Relaxed structures from a DFT study of interstitial H near the interface of monoclinic HfO2(001) on amorphous SiO2

They can include metastable forms and reference structures, such as a clean host or a free molecule. Learned potentials proposed many of the starting structures, and made any amorphous part.

A periodic cell (HHf50O178Si39, charge +1), relaxed in r2SCAN:
268
Lattice="11.4649 0 0 0.1224 11.5557 0 0 0 26.6217" pbc="T T T"
O 0.523 4.078 0.047
O 10.471 1.833 0.109
O 2.869 8.645 0.083
O 7.927 8.832 0.107
O 3.424 11.316 0.079
O 1.164 6.736 0.199
O 6.15 4.157 0.298
O 2.772 2.288 0.518
O 9.64 5.29 0.53
O 0.576 9.31 0.499
O 7.438 0.217 0.712
O 5.437 6.997 0.75
Hf 5.653 11.395 0.698
Hf 3.522 6.776 0.932
Hf 9.986 9.012 0.95
Hf 0.771 2.236 1.213
Hf 7.755 4.484 1.237
Hf 9.125 0.786 1.42
Hf 4.718 3.198 1.375
Hf 2.389 10.101 1.534
Hf 0.126 5.584 1.569
O 3.595 4.897 1.742
Hf 6.81 7.968 1.652
O 1.166 0.31 1.77
O 8.287 2.673 1.822
O 5.845 9.704 1.885
O 10.618 7.354 1.996
O 5.475 1.462 2.382
O 10.114 10.678 2.402
O 0.905 3.775 2.541
O 7.745 6.162 2.457
O 3.276 8.362 2.562
O 10.806 1.749 2.748
O 8.599 8.663 2.715
O 3.869 10.98 2.741
O 6.287 4.034 2.82
O 1.668 6.28 2.815
O 3.541 2.864 3.23
O 10.331 5.123 3.237
O 1.24 9.745 3.276
O 8.178 0.57 3.391
O 5.891 7.584 3.495
Hf 0.211 0.009 3.654
Hf 7.139 2.308 3.69
Hf 2.615 4.629 3.69
Hf 9.491 6.959 3.701
Hf 4.827 9.342 3.724
Hf 3.973 1.065 4
Hf 8.66 10.256 4.044
Hf 1.765 7.933 4.119
Hf 10.865 3.361 4.154
Hf 6.311 5.692 4.168
O 1.94 0.806 4.389
O 8.855 3.073 4.491
O 4.316 5.399 4.473
O 6.629 10.076 4.463
O 11.21 7.569 4.56
O 5.884 1.283 5.055
O 1.322 3.646 5.103
O 8.218 5.932 5.123
O 10.501 10.602 5.053
O 3.636 8.246 5.157
O 11.176 1.49 5.348
O 4.3 10.724 5.323
O 6.596 3.773 5.38
O 2.053 6.09 5.416
O 8.93 8.41 5.377
O 3.62 2.034 5.902
O 1.34 8.975 5.912
O 10.501 4.364 5.979
O 5.949 6.594 6.056
O 8.275 11.073 6.106
Hf 1.628 1.749 6.28
Hf 8.48 4.054 6.343
Hf 10.846 8.606 6.349
Hf 6.101 10.992 6.295
Hf 3.918 6.359 6.379
H 8.29 10.238 6.615
Hf 5.327 2.764 6.734
Hf 3.064 9.633 6.748
Hf 10.016 0.462 6.759
Hf 0.78 5.059 6.795
Hf 7.686 7.334 6.795
O 2.118 11.445 7.037
O 8.919 2.178 7.071
O 4.367 4.534 7.139
O 6.719 9.156 7.089
O 11.309 6.854 7.233
O 10.899 10.267 7.649
O 6.199 1.027 7.661
O 1.658 3.343 7.716
O 8.574 5.653 7.77
O 4.002 7.957 7.769
O 4.744 10.523 7.914
O 0.093 1.289 7.956
O 7.03 3.616 7.995
O 2.445 5.914 8.045
O 9.342 8.209 8.027
O 8.876 0.086 8.547
O 1.998 9.291 8.515
O 4.289 2.438 8.55
O 11.167 4.715 8.632
O 6.67 7.041 8.684
Hf 7.917 1.858 8.913
Hf 5.67 8.81 8.948
Hf 1.1 11.106 8.901
Hf 3.33 4.215 8.992
Hf 10.233 6.518 9.079
Hf 4.701 0.604 9.306
Hf 0.172 2.908 9.395
Hf 9.399 9.819 9.4
Hf 7.107 5.204 9.45
Hf 2.503 7.546 9.474
O 2.707 0.262 9.667
O 7.396 9.551 9.719
O 9.638 2.466 9.838
O 5.101 4.894 9.865
O 0.532 7.099 9.927
O 11.281 10.127 10.224
O 6.6 0.842 10.254
O 2.037 3.183 10.313
O 8.975 5.385 10.404
O 4.446 7.738 10.396
O 7.338 3.293 10.54
O 5.135 10.238 10.504
O 0.46 0.997 10.553
O 2.84 5.611 10.649
O 9.695 7.932 10.724
O 4.322 1.616 11.078
O 2.124 8.83 11.116
O 8.979 10.947 11.159
O 11.261 3.861 11.268
Hf 2.312 1.213 11.548
O 6.724 6.104 11.521
Hf 9.219 3.624 11.602
Hf 7.062 10.463 11.612
Hf 4.717 5.916 11.653
Hf 0.126 8.245 11.727
Hf 6.137 2.197 11.809
Hf 3.87 9.46 11.911
Hf 10.765 11.531 11.858
Hf 1.562 4.595 12.057
O 3.027 11.135 12.34
Hf 8.414 7.027 12.394
O 7.513 8.751 12.36
O 5.011 3.853 12.5
O 1.473 6.873 12.589
O 11.011 9.824 12.722
O 9.644 1.66 12.793
O 7.219 0.668 12.881
O 2.544 2.888 12.856
O 4.021 7.701 13.008
O 7.614 3.072 13.056
O 9.355 4.934 13.096
O 5.461 10.509 13.087
O 0.714 0.664 13.153
O 10.488 7.064 13.168
O 3.292 5.388 13.293
O 4.784 1.59 13.61
Si 4.001 3.096 13.562
Si 2.726 6.885 13.613
Si 8.258 1.704 13.658
O 0.475 4.775 13.668
Si 10.587 5.581 13.953
Si 5.04 0.043 14.255
O 1.611 9.837 14.275
O 8.082 6.936 14.361
Si 0.852 11.306 14.484
O 10.798 11.054 15.047
O 3.876 3.501 15.073
O 2.305 7.417 15.083
O 3.934 11.025 15.09
O 8.215 1.673 15.278
O 6.153 0.243 15.392
O 10.401 5.395 15.549
Si 1.606 8.811 15.549
O 8.953 9.145 15.514
O 1.543 0.432 15.727
Si 8.233 7.692 15.766
O 11.514 8.661 15.939
Si 10.342 9.8 15.99
Si 6.899 1.388 16.244
Si 2.916 11.131 16.328
O 6.009 2.746 16.418
O 6.771 7.866 16.407
Si 4.616 3.591 16.496
O 2.434 9.612 16.704
O 4.789 5.173 16.756
O 9.058 6.95 16.978
Si 10.266 5.884 17.087
O 3.557 2.988 17.543
O 10.212 10.351 17.485
O 3.446 0.336 17.579
O 0.18 6.586 17.562
O 7.206 0.792 17.711
O 4.58 7.72 17.654
Si 6.092 8.325 17.784
Si 4.217 6.155 17.92
O 6.33 9.912 17.864
O 2.638 5.989 18.115
O 10.013 4.728 18.236
Si 3.098 1.704 18.393
O 1.52 1.712 18.7
Si 7.036 11.088 18.724
Si 1.226 6.382 18.771
Si 10.068 10.598 19.062
O 4.999 5.659 19.245
O 6.668 7.7 19.182
O 10.753 0.384 19.442
O 8.473 10.699 19.382
O 1.372 7.737 19.622
O 3.99 1.743 19.722
Si 10.722 4.404 19.695
O 0.667 5.203 19.726
Si 0.393 1.483 19.847
O 10.765 9.385 19.886
O 5.944 11.379 19.877
O 11.026 2.851 19.976
Si 6.158 6.435 20.051
O 7.4 5.459 20.331
Si 0.743 8.934 20.478
O 1.825 10.152 20.454
Si 4.83 0.786 20.706
O 9.814 4.875 20.955
O 1.186 1.026 21.211
O 5.862 1.698 21.538
O 5.471 6.819 21.483
O 3.682 0.002 21.58
Si 8.341 5.018 21.568
Si 2.197 11.26 21.593
O 5.23 4.182 21.979
O 0.547 8.494 22.034
O 7.762 3.598 22.164
Si 6.263 2.998 22.381
Si 5.033 5.688 22.554
O 8.296 6.192 22.715
O 1.701 10.625 23.029
O 3.537 5.804 23.095
Si 0.739 9.339 23.396
O 6.067 2.487 23.92
O 5.987 5.816 23.86
Si 7.374 6.595 24.001
O 10.765 9.802 23.959
O 10.108 0.696 24.328
O 7.086 8.158 24.267
O 11.208 2.982 24.414
O 1.7 4.66 24.357
O 8.262 10.408 24.5
O 3.528 1.43 24.588
Si 3.211 5.162 24.552
O 1.329 8.4 24.579
O 10.698 5.497 24.754
Si 9.792 10.759 24.797
Si 4.809 2.427 24.907
O 4.13 3.883 24.967
Si 0.319 4.351 25.054
Si 11.068 1.609 25.203
O 8.121 6.02 25.333
Si 7.255 9.409 25.293
O 1.109 1.08 25.673
O 3.431 6.224 25.695
O 5.932 10.206 25.732
Si 9.671 6.204 25.773
Si 2.745 1.092 25.968
O 10.129 7.715 25.998
Si 1.371 8.217 26.174
O 5.215 1.816 26.381
O 9.955 10.768 26.422

A periodic cell (HHf50O178Si39, net moment 1 μB), relaxed in r2SCAN:
268
Lattice="11.4649 0 0 0.1224 11.5557 0 0 0 26.6217" pbc="T T T"
O 0.517 4.087 0.045
O 10.466 1.847 0.097
O 2.862 8.654 0.076
O 7.927 8.849 0.121
O 3.416 11.325 0.052
O 1.157 6.737 0.198
O 6.138 4.174 0.293
O 2.757 2.303 0.498
O 9.636 5.306 0.535
O 0.567 9.315 0.502
O 7.417 0.249 0.65
O 5.466 7.019 0.74
Hf 5.632 11.402 0.711
Hf 3.555 6.804 0.934
Hf 9.98 9.027 0.977
Hf 0.759 2.24 1.212
Hf 7.743 4.504 1.235
Hf 9.097 0.792 1.399
Hf 4.703 3.213 1.37
Hf 2.389 10.112 1.532
Hf 0.129 5.589 1.582
O 3.602 4.931 1.741
Hf 6.815 7.998 1.69
O 1.161 0.318 1.755
O 8.287 2.697 1.802
O 5.843 9.72 1.89
O 10.621 7.362 2.002
O 5.465 1.476 2.356
O 10.111 10.698 2.401
O 0.904 3.778 2.536
O 7.744 6.169 2.475
O 3.277 8.368 2.554
O 10.794 1.757 2.732
O 8.606 8.673 2.735
O 3.87 10.998 2.695
O 6.282 4.042 2.817
O 1.659 6.281 2.828
O 3.525 2.887 3.201
O 10.325 5.118 3.238
O 8.139 0.574 3.3
O 1.243 9.756 3.268
O 5.874 7.582 3.502
Hf 0.192 0.012 3.646
Hf 7.126 2.308 3.673
Hf 2.61 4.635 3.696
Hf 9.497 6.972 3.707
Hf 4.812 9.359 3.759
Hf 3.95 1.071 3.986
Hf 10.858 3.35 4.149
Hf 1.77 7.952 4.123
Hf 8.651 10.31 4.105
Hf 6.313 5.695 4.169
O 1.905 0.842 4.365
O 6.63 10.078 4.41
O 8.847 3.036 4.499
O 4.325 5.387 4.489
O 11.229 7.559 4.563
O 5.848 1.328 5.023
O 1.297 3.642 5.094
O 8.229 5.895 5.124
O 3.63 8.212 5.145
O 10.545 10.536 5.052
O 4.22 10.855 5.248
O 11.129 1.456 5.339
O 6.594 3.781 5.388
O 2.061 6.068 5.424
O 8.947 8.352 5.386
O 3.584 2.078 5.885
O 1.379 8.966 5.929
O 10.494 4.359 5.974
O 8.259 11.242 5.957
O 5.973 6.643 6.056
Hf 6.151 11.008 6.191
Hf 1.589 1.727 6.272
Hf 8.484 4.001 6.342
Hf 10.878 8.612 6.34
Hf 3.923 6.362 6.376
Hf 9.895 0.376 6.71
Hf 5.302 2.755 6.714
Hf 3.18 9.653 6.718
Hf 0.775 5.049 6.781
Hf 7.764 7.224 6.772
O 2.165 11.451 7.037
O 8.96 2.191 7.126
O 4.386 4.55 7.156
O 11.308 6.842 7.238
O 6.936 9.202 7.153
H 7.764 9.613 7.447
O 6.19 1.055 7.656
O 1.655 3.347 7.708
O 10.9 10.251 7.665
O 8.602 5.613 7.77
O 4.059 7.939 7.78
O 0.102 1.274 7.949
O 4.819 10.492 7.945
O 7.028 3.614 8.001
O 2.446 5.923 8.047
O 9.347 8.181 8.049
O 8.822 0.033 8.534
O 4.262 2.429 8.54
O 2.05 9.289 8.505
O 11.167 4.699 8.637
O 6.685 7.022 8.669
Hf 7.909 1.84 8.9
Hf 1.12 11.102 8.86
Hf 3.323 4.209 8.978
Hf 5.654 8.777 9.003
Hf 10.253 6.5 9.082
Hf 4.725 0.596 9.272
Hf 0.17 2.874 9.368
Hf 7.102 5.187 9.445
Hf 9.437 9.802 9.412
Hf 2.504 7.555 9.455
O 2.73 0.238 9.668
O 7.41 9.512 9.729
O 9.639 2.423 9.862
O 5.102 4.877 9.875
O 0.543 7.101 9.928
O 11.309 10.115 10.227
O 6.607 0.809 10.261
O 2.032 3.166 10.305
O 8.97 5.375 10.41
O 4.453 7.721 10.408
O 0.478 0.983 10.547
O 7.338 3.274 10.538
O 5.149 10.209 10.532
O 2.842 5.592 10.653
O 9.712 7.916 10.743
O 4.337 1.609 11.068
O 2.134 8.821 11.126
O 8.996 10.932 11.16
O 11.261 3.851 11.265
Hf 2.335 1.196 11.521
O 6.723 6.099 11.529
Hf 9.226 3.609 11.59
Hf 7.078 10.443 11.613
Hf 4.718 5.89 11.654
Hf 0.139 8.24 11.732
Hf 6.146 2.175 11.8
Hf 10.783 11.528 11.848
Hf 3.869 9.454 11.928
Hf 1.563 4.572 12.04
Hf 8.427 7.006 12.385
O 7.539 8.737 12.375
O 3.047 11.136 12.365
O 5.021 3.836 12.504
O 1.476 6.863 12.593
O 11.027 9.823 12.728
O 9.657 1.643 12.803
O 2.551 2.871 12.845
O 7.229 0.651 12.887
O 4.022 7.691 13.022
O 7.621 3.057 13.053
O 9.366 4.917 13.097
O 5.48 10.486 13.103
O 0.721 0.651 13.154
O 10.497 7.053 13.183
O 3.296 5.372 13.294
O 4.788 1.571 13.612
Si 4.005 3.075 13.552
Si 2.729 6.866 13.613
Si 8.267 1.692 13.655
O 0.488 4.759 13.669
Si 10.6 5.563 13.949
Si 5.048 0.026 14.256
O 1.621 9.816 14.278
O 8.084 6.911 14.363
Si 0.857 11.287 14.475
O 3.877 3.482 15.066
O 2.308 7.394 15.09
O 3.949 11.003 15.103
O 10.809 11.037 15.058
O 8.219 1.669 15.279
O 6.156 0.238 15.4
O 8.962 9.126 15.509
O 10.411 5.374 15.55
Si 1.613 8.79 15.55
O 1.55 0.412 15.721
Si 8.239 7.674 15.758
O 11.522 8.643 15.946
Si 10.349 9.781 15.989
Si 6.903 1.385 16.241
Si 2.919 11.112 16.327
O 6.011 2.743 16.422
O 6.781 7.861 16.408
Si 4.612 3.58 16.487
O 4.778 5.163 16.75
O 2.437 9.594 16.707
O 9.062 6.934 16.976
Si 10.27 5.868 17.082
O 3.552 2.976 17.534
O 10.205 10.325 17.488
O 3.436 0.321 17.586
O 0.182 6.57 17.566
O 4.585 7.713 17.648
O 7.21 0.792 17.712
Si 6.096 8.323 17.779
Si 4.22 6.149 17.916
O 6.328 9.911 17.863
O 2.643 5.988 18.129
O 10.014 4.716 18.238
Si 3.092 1.696 18.387
O 1.512 1.714 18.695
Si 7.034 11.088 18.721
Si 1.225 6.372 18.777
Si 10.064 10.589 19.061
O 5.012 5.653 19.235
O 6.669 7.704 19.181
O 10.751 0.377 19.43
O 8.47 10.696 19.383
O 1.359 7.727 19.63
O 3.981 1.741 19.717
Si 10.718 4.397 19.699
O 0.668 5.189 19.729
Si 0.388 1.477 19.844
O 10.76 9.382 19.894
O 5.942 11.383 19.874
O 11.017 2.842 19.979
Si 6.16 6.437 20.05
O 7.406 5.467 20.331
Si 0.738 8.929 20.488
O 1.823 10.144 20.454
Si 4.826 0.789 20.703
O 9.813 4.874 20.957
O 1.183 1.018 21.203
O 5.856 1.71 21.527
O 5.464 6.825 21.473
O 3.68 -0.001 21.574
Si 8.34 5.026 21.574
Si 2.195 11.253 21.594
O 5.225 4.195 21.971
O 0.543 8.493 22.041
O 7.755 3.604 22.161
Si 6.253 3.008 22.38
Si 5.028 5.699 22.555
O 8.293 6.201 22.715
O 1.7 10.621 23.026
O 3.532 5.823 23.09
Si 0.729 9.341 23.406
O 6.055 2.495 23.912
O 5.988 5.826 23.852
O 10.755 9.817 23.948
Si 7.376 6.606 24.01
O 10.097 0.706 24.324
O 7.087 8.167 24.276
O 11.205 2.996 24.406
O 1.692 4.682 24.354
O 8.253 10.412 24.504
O 3.514 1.45 24.57
Si 3.202 5.183 24.553
O 1.315 8.404 24.585
O 10.691 5.511 24.756
Si 9.783 10.768 24.801
Si 4.795 2.441 24.902
O 4.126 3.902 24.943
Si 0.313 4.365 25.058
Si 11.061 1.621 25.197
O 8.123 6.022 25.331
Si 7.247 9.419 25.312
O 1.1 1.081 25.649
O 3.434 6.245 25.69
O 5.915 10.203 25.735
Si 9.671 6.22 25.784
Si 2.735 1.104 25.954
O 10.12 7.732 26.003
Si 1.361 8.219 26.185
O 5.194 1.834 26.371
O 9.952 10.774 26.421

A periodic cell (HHf50O178Si39, charge -1), relaxed in r2SCAN:
268
Lattice="11.4649 0 0 0.1224 11.5557 0 0 0 26.6217" pbc="T T T"
O 10.476 1.834 0.107
O 0.515 4.079 0.051
O 2.858 8.636 0.087
O 7.918 8.829 0.114
O 3.428 11.314 0.07
O 1.146 6.724 0.192
O 6.147 4.155 0.286
O 2.754 2.29 0.498
O 9.627 5.297 0.526
O 0.564 9.306 0.507
O 7.43 0.246 0.64
Hf 5.65 11.402 0.711
O 5.438 6.999 0.762
Hf 3.526 6.774 0.96
Hf 9.973 9.013 0.985
Hf 0.762 2.236 1.229
Hf 7.743 4.487 1.244
Hf 9.103 0.785 1.419
Hf 4.72 3.191 1.384
Hf 2.389 10.095 1.543
Hf 0.115 5.583 1.591
O 3.59 4.888 1.73
Hf 6.807 7.971 1.69
O 1.17 0.309 1.756
O 8.304 2.69 1.818
O 5.838 9.711 1.878
O 10.612 7.353 2.002
O 5.453 1.44 2.351
O 10.114 10.681 2.398
O 0.894 3.776 2.541
O 7.738 6.155 2.469
O 3.277 8.349 2.559
O 10.802 1.746 2.742
O 8.597 8.665 2.727
O 3.853 10.965 2.743
O 6.276 4.014 2.806
O 1.671 6.276 2.806
O 3.53 2.856 3.215
O 10.317 5.121 3.241
O 8.141 0.562 3.305
O 1.236 9.733 3.261
O 5.883 7.579 3.504
Hf 0.203 0.002 3.647
Hf 7.151 2.316 3.713
Hf 2.605 4.617 3.698
Hf 9.476 6.973 3.731
Hf 4.818 9.341 3.739
Hf 3.958 1.054 4.015
Hf 1.758 7.93 4.136
Hf 8.65 10.295 4.112
Hf 10.831 3.361 4.176
Hf 6.314 5.667 4.193
O 1.92 0.785 4.38
O 4.306 5.4 4.448
O 6.636 10.039 4.432
O 8.855 3.025 4.532
O 11.217 7.557 4.566
O 5.858 1.303 5.023
O 10.547 10.559 5.046
O 1.302 3.635 5.096
O 8.215 5.937 5.128
O 3.634 8.245 5.155
O 11.146 1.466 5.333
O 4.341 10.722 5.32
O 6.597 3.778 5.353
O 2.046 6.077 5.405
O 8.952 8.398 5.374
O 3.568 2.025 5.871
O 1.35 8.982 5.914
O 10.498 4.367 5.992
O 8.272 11.259 5.959
O 5.933 6.569 6.057
Hf 1.595 1.739 6.282
Hf 6.236 10.962 6.272
Hf 3.912 6.34 6.378
Hf 10.844 8.619 6.358
Hf 8.478 4.058 6.451
Hf 9.923 0.421 6.676
Hf 5.322 2.725 6.706
Hf 3.104 9.643 6.749
Hf 0.78 5.049 6.8
Hf 7.684 7.335 6.793
O 2.125 11.444 7.028
O 8.928 2.179 7.111
O 4.268 4.489 7.076
O 6.7 9.128 7.072
O 11.338 6.856 7.233
O 6.238 1.007 7.667
O 1.625 3.324 7.711
O 10.845 10.29 7.672
O 8.627 5.723 7.773
O 4.007 7.945 7.766
O 6.774 3.672 7.904
O 4.769 10.512 7.914
O 0.054 1.272 7.963
O 2.438 5.914 8.044
O 9.377 8.194 8.025
H 7.947 11.336 8.346
O 8.734 0.053 8.535
O 4.257 2.395 8.512
O 2 9.287 8.497
O 11.165 4.707 8.648
O 6.707 7.048 8.679
Hf 7.944 2.137 8.925
Hf 5.696 8.788 8.932
Hf 1.122 11.12 8.879
Hf 3.343 4.194 8.967
Hf 10.26 6.51 9.071
Hf 4.755 0.595 9.283
Hf 0.146 2.877 9.406
Hf 7.195 5.133 9.397
Hf 9.467 9.715 9.438
Hf 2.517 7.545 9.461
O 2.751 0.217 9.665
O 7.429 9.594 9.661
O 5.099 4.882 9.837
O 0.543 7.13 9.938
O 9.694 2.201 10.081
O 11.326 10.142 10.212
O 6.638 0.874 10.253
O 2.022 3.175 10.293
O 4.453 7.733 10.389
O 0.537 0.989 10.541
O 9.009 5.511 10.513
O 5.184 10.23 10.504
O 7.278 3.379 10.603
O 2.826 5.606 10.628
O 9.726 8.002 10.711
O 4.338 1.64 11.051
O 2.153 8.854 11.108
O 9.015 10.926 11.138
O 11.259 3.902 11.249
Hf 2.37 1.187 11.523
Hf 9.213 3.665 11.565
Hf 4.754 5.883 11.604
O 6.722 6.117 11.573
Hf 7.098 10.483 11.583
Hf 0.17 8.3 11.73
Hf 10.642 0.064 11.813
Hf 6.165 2.162 11.81
Hf 3.91 9.449 11.896
Hf 1.581 4.588 12.017
Hf 8.429 7.016 12.345
O 7.541 8.75 12.304
O 3.088 11.13 12.368
O 5.034 3.838 12.506
O 1.493 6.912 12.587
O 11.037 9.899 12.7
O 2.557 2.88 12.832
O 7.264 0.644 12.913
O 9.703 1.633 12.896
O 4.045 7.72 13.024
O 0.749 0.656 13.129
O 7.65 3.055 13.052
O 9.383 4.912 13.129
O 10.507 7.071 13.14
O 5.509 10.486 13.09
O 3.306 5.387 13.263
Si 4.011 3.082 13.534
O 4.787 1.567 13.608
Si 2.754 6.883 13.591
Si 8.29 1.699 13.677
O 0.518 4.793 13.654
Si 10.625 5.59 13.926
Si 5.054 0.02 14.238
O 1.619 9.791 14.25
O 8.091 6.936 14.341
Si 0.854 11.265 14.427
O 3.869 3.477 15.054
O 2.327 7.382 15.084
O 3.963 10.968 15.084
O 10.821 11.027 15.058
O 8.202 1.691 15.307
O 6.14 0.242 15.406
O 10.47 5.434 15.541
Si 1.615 8.773 15.525
O 8.957 9.132 15.541
O 1.557 0.396 15.675
Si 8.229 7.675 15.742
O 11.521 8.621 15.919
Si 10.363 9.773 15.983
Si 6.886 1.387 16.246
Si 2.916 11.097 16.288
O 6.766 7.862 16.391
O 5.984 2.736 16.451
Si 4.586 3.573 16.48
O 2.426 9.586 16.689
O 4.755 5.156 16.75
O 9.026 6.914 16.97
Si 10.267 5.888 17.071
O 3.514 2.975 17.524
O 10.253 10.314 17.491
O 3.428 0.312 17.551
O 0.14 6.625 17.616
O 4.567 7.708 17.636
O 7.196 0.785 17.719
Si 6.079 8.315 17.761
Si 4.192 6.148 17.904
O 6.306 9.903 17.86
O 2.613 5.992 18.11
O 10.026 4.708 18.209
Si 3.077 1.676 18.36
O 1.5 1.679 18.688
Si 7.027 11.074 18.713
Si 1.211 6.383 18.789
Si 10.068 10.57 19.057
O 4.971 5.657 19.235
O 6.648 7.692 19.165
O 8.468 10.664 19.358
O 10.732 0.365 19.457
O 3.977 1.715 19.686
Si 10.712 4.391 19.675
O 0.66 5.188 19.73
O 1.383 7.72 19.663
Si 0.38 1.465 19.842
O 10.761 9.366 19.9
O 5.95 11.364 19.884
O 11.017 2.838 19.963
Si 6.133 6.432 20.038
O 7.376 5.454 20.313
Si 0.741 8.926 20.498
O 1.817 10.149 20.458
Si 4.822 0.781 20.687
O 9.789 4.863 20.925
O 1.178 1.022 21.206
O 5.843 1.718 21.504
O 5.452 6.823 21.468
O 3.677 0.002 21.57
Si 8.321 5.021 21.551
Si 2.191 11.258 21.596
O 5.207 4.195 21.969
O 7.739 3.604 22.149
O 0.547 8.494 22.051
Si 6.236 3.007 22.371
Si 5.018 5.7 22.554
O 8.283 6.202 22.685
O 1.704 10.624 23.03
O 3.527 5.83 23.099
Si 0.734 9.344 23.415
O 5.99 5.822 23.841
O 6.042 2.481 23.898
O 10.759 9.819 23.949
Si 7.377 6.605 23.992
O 10.093 0.702 24.333
O 7.084 8.165 24.26
O 11.221 2.978 24.415
O 1.688 4.683 24.355
O 8.258 10.4 24.5
O 3.511 1.433 24.578
Si 3.199 5.18 24.56
O 1.321 8.406 24.591
O 10.689 5.494 24.752
Si 9.783 10.762 24.809
Si 4.789 2.43 24.901
O 4.122 3.892 24.924
Si 0.314 4.354 25.066
Si 11.07 1.604 25.208
O 8.129 6.02 25.305
Si 7.247 9.41 25.308
O 1.104 1.046 25.644
O 3.432 6.231 25.703
O 5.92 10.202 25.724
Si 9.671 6.213 25.778
Si 2.735 1.085 25.966
O 10.12 7.725 25.995
Si 1.358 8.21 26.192
O 5.199 1.827 26.365
O 9.953 10.761 26.423
